Relaxed structures: PtO2 on HfSe3

In the stack, the two sheets are strained by up to about 3% to share a cell.

The stack (Hf10O24Pt12Se30), relaxed in r2SCAN+rVV10:
76
Lattice="9.2797 0 0 3.24 10.8759 0 0 0 25.0737" pbc="T T F"
Se 1.18 0.026 7.003
Se 2.561 1.938 7.003
Se 7.396 2.202 7.003
Se 8.777 4.113 7.002
Se 4.332 4.377 7.003
Se 5.713 6.288 7.003
Se 10.549 6.551 7.002
Se 2.649 8.464 7.003
Se 7.485 8.727 7.004
Se 8.866 10.639 7.003
Hf 9.618 2.07 8.606
Hf 6.555 4.245 8.607
Hf 3.491 6.42 8.607
Hf 9.707 8.595 8.607
Hf 6.643 10.771 8.607
Se 4.98 2.069 9.59
Se 1.914 4.245 9.591
Se 8.131 6.421 9.592
Se 5.068 8.594 9.591
Se 11.282 10.77 9.59
Se 1.87 0.983 10.565
Se 8.087 3.158 10.567
Se 5.024 5.332 10.568
Se 11.239 7.507 10.567
Se 8.175 9.682 10.567
Hf 6.511 0.982 11.55
Hf 3.447 3.157 11.548
Hf 3.535 9.683 11.547
Hf 9.664 5.333 11.552
Hf 6.598 7.508 11.552
Se 8.742 0.852 13.14
Se 4.279 1.113 13.139
Se 1.233 3.284 13.149
Se 5.75 9.557 13.148
Se 5.666 3.021 13.159
Se 2.604 5.201 13.157
Se 7.442 5.464 13.158
Se 8.821 7.378 13.155
Se 4.374 7.643 13.156
Se 10.598 9.819 13.156
O 1.862 1.085 16.166
O 4.959 1.084 16.182
O 8.042 1.086 16.18
O 3.447 3.801 16.169
O 6.54 3.806 16.18
O 9.627 3.807 16.176
O 5.032 6.52 16.173
O 8.12 6.524 16.186
O 11.212 6.526 16.17
O 3.518 9.244 16.167
O 6.616 9.238 16.178
O 9.7 9.242 16.18
Pt 0.311 0.17 17.121
Pt 3.403 0.169 17.123
Pt 6.497 0.17 17.133
Pt 1.894 2.888 17.12
Pt 4.987 2.889 17.127
Pt 8.08 2.89 17.129
Pt 3.477 5.607 17.119
Pt 6.57 5.608 17.131
Pt 9.664 5.609 17.128
Pt 5.059 8.326 17.121
Pt 8.153 8.326 17.134
Pt 11.248 8.327 17.122
O 3.433 1.973 18.074
O 6.529 1.975 18.08
O 9.625 1.973 18.074
O 1.928 4.691 18.073
O 5.015 4.693 18.075
O 8.115 4.692 18.08
O 3.51 7.409 18.072
O 6.597 7.413 18.08
O 9.701 7.412 18.078
O 5.092 10.13 18.072
O 8.182 10.131 18.079
O 11.284 10.13 18.077
